Relaxed structures: I-42d CuInS2(110) on Pnma MoO3(100)

2 cells of CuInS2(110) on 6 of MoO3(100), with [1-10] along [001]; the film is strained by +0.4% and −0.4% in the plane and +0.2% along its normal. The learned potential PET-MAD placed the film on the substrate, for up to three pairs of terminations. DFT then relaxed up to 6 Å on each side of the interface, with the rest of the substrate held and the rest of the film rigid, and the same atoms of each slab alone.

The interface (24 Cu, 24 In, 36 Mo, 108 O and 48 S atoms), relaxed in r2SCAN+rVV10:
240
Lattice="0 7.8029 0 -11.0606 0 0 0 0 57.6" pbc="T T F"
O -10.141 0.112 7.168
O -6.455 0.112 7.168
O -2.768 0.112 7.168
O -10.141 4.014 7.168
O -6.455 4.014 7.168
O -2.768 4.014 7.168
Mo -10.141 0.282 8.825
Mo -6.454 0.282 8.825
Mo -2.768 0.282 8.825
Mo -10.141 4.184 8.825
Mo -6.454 4.184 8.825
Mo -2.768 4.184 8.825
O -10.143 2.015 9.041
O -6.456 2.015 9.041
O -2.769 2.015 9.041
O -10.143 5.917 9.041
O -6.456 5.917 9.041
O -2.769 5.917 9.041
O -8.299 3.886 9.366
O -4.612 3.886 9.366
O -0.925 3.886 9.366
O -8.299 7.787 9.366
O -4.612 7.787 9.366
O -0.925 7.787 9.366
O -10.143 0.001 11.203
O -6.456 0.001 11.203
O -2.77 0.001 11.203
O -10.143 3.903 11.203
O -6.456 3.903 11.203
O -2.77 3.903 11.203
O -8.3 1.88 11.502
O -4.614 1.88 11.502
O -0.927 1.88 11.502
O -8.3 5.781 11.502
O -4.614 5.781 11.502
O -0.927 5.781 11.502
Mo -8.297 3.609 11.73
Mo -4.61 3.609 11.73
Mo -0.923 3.609 11.73
Mo -8.297 7.51 11.73
Mo -4.61 7.51 11.73
Mo -0.923 7.51 11.73
O -8.296 3.767 13.395
O -4.609 3.767 13.395
O -0.922 3.767 13.395
O -8.296 7.669 13.395
O -4.609 7.669 13.395
O -0.922 7.669 13.395
O -10.139 1.817 13.99
O -6.452 1.817 13.99
O -2.765 1.817 13.99
O -10.139 5.718 13.99
O -6.452 5.718 13.99
O -2.765 5.718 13.99
Mo -10.139 1.651 15.656
Mo -6.452 1.651 15.656
Mo -2.765 1.651 15.656
Mo -10.139 5.553 15.656
Mo -6.452 5.553 15.656
Mo -2.765 5.553 15.656
O -10.139 3.819 15.878
O -6.452 3.819 15.878
O -2.765 3.819 15.878
O -10.139 7.721 15.878
O -6.452 7.721 15.878
O -2.765 7.721 15.878
O -8.296 1.95 16.186
O -4.609 1.95 16.186
O -0.922 1.95 16.186
O -8.296 5.852 16.186
O -4.609 5.852 16.186
O -0.922 5.852 16.186
O -10.139 1.951 18.007
O -6.452 1.951 18.007
O -2.765 1.951 18.007
O -10.139 5.853 18.007
O -6.452 5.853 18.007
O -2.765 5.853 18.007
O -8.296 0.082 18.315
O -4.609 0.082 18.315
O -0.922 0.082 18.315
O -8.296 3.984 18.315
O -4.609 3.984 18.315
O -0.922 3.984 18.315
Mo -8.296 2.25 18.537
Mo -4.609 2.25 18.537
Mo -0.922 2.25 18.537
Mo -8.296 6.152 18.537
Mo -4.609 6.152 18.537
Mo -0.922 6.152 18.537
O -8.296 2.085 20.203
O -4.609 2.085 20.203
O -0.922 2.085 20.203
O -8.296 5.986 20.203
O -4.609 5.986 20.203
O -0.922 5.986 20.203
O -10.139 0.134 20.798
O -6.452 0.134 20.798
O -2.765 0.134 20.798
O -10.139 4.035 20.798
O -6.452 4.035 20.798
O -2.765 4.035 20.798
Mo -10.133 0.321 22.457
Mo -6.441 0.303 22.46
Mo -2.788 0.299 22.461
Mo -10.132 4.221 22.458
Mo -6.441 4.205 22.46
Mo -2.773 4.2 22.462
O -10.153 2.047 22.653
O -6.421 2.034 22.683
O -2.783 2.032 22.69
O -10.149 5.948 22.653
O -6.427 5.935 22.683
O -2.779 5.933 22.689
O -8.281 0.033 22.965
O -4.605 0.005 23.037
O -0.95 0.02 23.02
O -8.277 3.92 22.957
O -0.942 3.925 23.016
O -4.596 3.915 23.06
O -10.127 3.885 24.674
O -10.149 7.78 24.653
O -6.431 3.883 24.826
O -2.786 3.901 24.915
O -6.443 7.794 24.864
O -2.779 7.793 24.91
O -8.293 1.893 25.139
O -0.939 1.891 25.129
O -8.279 5.795 25.084
O -0.942 5.798 25.135
O -4.604 1.902 25.251
Mo -0.881 3.647 25.294
Mo -8.316 3.672 25.314
O -4.609 5.797 25.261
Mo -8.338 7.564 25.314
Mo -0.902 7.553 25.258
Mo -4.614 3.651 25.391
Mo -4.638 7.55 25.436
O -0.549 7.734 26.933
O -8.484 3.849 26.969
O -0.521 3.817 26.953
O -8.634 7.671 26.954
O -4.731 3.812 27.116
O -4.739 7.711 27.139
S -7.106 1.727 28.655
S -2.146 2.05 28.831
S -2.062 5.681 28.77
S -7.152 5.922 28.825
Cu -0.754 3.808 28.941
In -5.97 3.853 28.941
Cu -5.81 7.688 28.886
In -0.925 0.018 29.084
In -8.69 1.815 30.517
S -10.105 3.897 30.458
Cu -8.631 5.695 30.483
S -10.091 7.556 30.682
S -4.529 0.008 30.751
Cu -3.148 1.827 30.806
In -3.262 5.679 30.873
S -4.589 3.623 30.996
S -7.434 5.618 32.511
S -1.755 1.693 32.599
In -0.369 3.768 32.579
Cu -0.358 7.66 32.568
S -7.456 1.936 32.725
Cu -6.088 3.778 32.713
In -6.06 7.692 32.68
S -1.747 5.827 32.829
S -4.611 3.886 34.487
S -10.142 7.788 34.487
Cu -8.758 1.821 34.602
In -3.23 1.828 34.597
In -8.76 5.729 34.597
Cu -3.227 5.723 34.602
S -10.136 3.662 34.712
S -4.605 7.563 34.712
S -7.37 1.71 36.435
S -1.839 5.612 36.435
In -5.994 3.776 36.549
Cu -0.463 3.771 36.545
Cu -5.993 7.673 36.545
In -0.463 7.678 36.549
S -1.847 1.934 36.657
S -7.377 5.835 36.657
S -10.142 3.886 38.381
S -4.611 7.788 38.381
In -8.76 1.828 38.491
Cu -3.227 1.821 38.495
Cu -8.758 5.723 38.495
In -3.23 5.729 38.491
S -4.605 3.662 38.606
S -10.136 7.563 38.606
S -1.839 1.71 40.329
S -7.37 5.612 40.329
Cu -5.993 3.771 40.439
In -0.463 3.776 40.442
In -5.994 7.678 40.442
Cu -0.463 7.673 40.439
S -7.377 1.934 40.551
S -1.847 5.835 40.551
S -4.611 3.886 42.275
S -10.142 7.788 42.275
Cu -8.758 1.821 42.389
In -3.23 1.828 42.384
In -8.76 5.729 42.384
Cu -3.227 5.723 42.389
S -10.136 3.662 42.5
S -4.605 7.563 42.5
S -7.37 1.71 44.222
S -1.839 5.612 44.222
In -5.994 3.776 44.336
Cu -0.463 3.771 44.333
Cu -5.993 7.673 44.333
In -0.463 7.678 44.336
S -1.847 1.934 44.444
S -7.377 5.835 44.444
S -10.154 3.875 46.162
S -4.623 7.776 46.162
In -8.743 1.84 46.283
Cu -3.242 1.808 46.29
Cu -8.773 5.71 46.29
In -3.212 5.742 46.283
S -4.596 3.673 46.396
S -10.126 7.575 46.396
S -1.8 1.621 48.086
S -7.331 5.523 48.086
In -0.505 3.704 48.222
In -6.035 7.606 48.222
S -7.298 1.949 48.303
S -1.767 5.85 48.303
Cu -5.772 3.756 48.394
Cu -0.241 7.657 48.394
Cu -9.124 1.796 49.58
In -3.674 1.953 49.642
Cu -3.593 5.697 49.58
In -9.204 5.854 49.642
S -10.164 3.689 50.247
S -4.633 7.59 50.247
S -10.22 0.057 50.38
S -4.689 3.959 50.38

The strained slab of I-42d CuInS2(110) alone (24 Cu, 24 In and 48 S atoms), relaxed in r2SCAN+rVV10:
96
Lattice="0 7.8029 0 -11.0606 0 0 0 0 35.84" pbc="T T F"
S -1.915 2.073 7.019
S -7.444 5.972 7.017
S -7.384 1.772 7.125
S -1.855 5.675 7.125
In -0.9 0.047 7.714
In -6.428 3.947 7.712
Cu -0.806 3.804 7.789
Cu -6.337 7.702 7.788
Cu -3.034 1.839 8.982
Cu -8.561 5.74 8.98
S -4.529 0.035 9.085
S -10.059 3.937 9.085
In -8.789 1.793 9.158
In -3.258 5.694 9.159
S -4.566 3.609 9.286
S -10.095 7.51 9.285
S -1.823 1.747 10.983
S -7.353 5.65 10.983
Cu -5.99 3.79 11.094
In -0.448 3.82 11.109
In -5.979 7.722 11.109
Cu -0.459 7.691 11.093
S -7.382 1.963 11.22
S -1.851 5.864 11.221
S -10.135 0.011 12.939
S -4.604 3.912 12.939
In -3.223 1.854 13.048
In -8.753 5.756 13.048
Cu -8.75 1.847 13.053
Cu -3.22 5.749 13.053
S -10.129 3.688 13.164
S -4.598 7.589 13.164
S -7.363 1.736 14.886
S -1.832 5.638 14.886
In -5.986 3.802 15
Cu -0.456 3.797 14.997
Cu -5.986 7.699 14.997
In -0.456 7.704 15
S -1.84 1.96 15.108
S -7.37 5.862 15.108
S -4.604 0.011 16.832
S -10.135 3.912 16.832
Cu -3.22 1.847 16.947
In -8.753 1.854 16.942
Cu -8.75 5.749 16.947
In -3.223 5.756 16.942
S -4.598 3.688 17.057
S -10.129 7.589 17.057
S -1.832 1.736 18.78
S -7.363 5.638 18.78
Cu -5.986 3.797 18.89
In -0.456 3.802 18.894
In -5.986 7.704 18.894
Cu -0.456 7.699 18.89
S -7.37 1.96 19.002
S -1.84 5.862 19.002
S -10.135 0.011 20.726
S -4.604 3.912 20.726
Cu -8.75 1.847 20.84
In -3.223 1.854 20.836
Cu -3.22 5.749 20.84
In -8.753 5.756 20.836
S -10.129 3.688 20.951
S -4.598 7.589 20.951
S -7.363 1.736 22.674
S -1.832 5.638 22.674
In -5.986 3.802 22.787
Cu -0.456 3.797 22.784
Cu -5.986 7.699 22.784
In -0.456 7.704 22.787
S -1.84 1.96 22.896
S -7.37 5.862 22.896
S -4.616 0 24.613
S -10.147 3.901 24.613
Cu -3.235 1.834 24.741
In -8.736 1.866 24.735
Cu -8.765 5.736 24.741
In -3.205 5.768 24.735
S -4.588 3.699 24.847
S -10.119 7.601 24.847
S -1.793 1.647 26.538
S -7.324 5.549 26.538
In -0.498 3.73 26.673
In -6.028 7.632 26.673
S -7.291 1.975 26.754
Cu -5.765 3.782 26.845
S -1.76 5.876 26.754
Cu -0.234 7.684 26.845
Cu -9.117 1.822 28.032
Cu -3.586 5.724 28.032
In -3.667 1.979 28.093
In -9.197 5.88 28.093
S -10.157 3.715 28.698
S -4.626 7.616 28.698
S -10.213 0.083 28.831
S -4.682 3.985 28.831
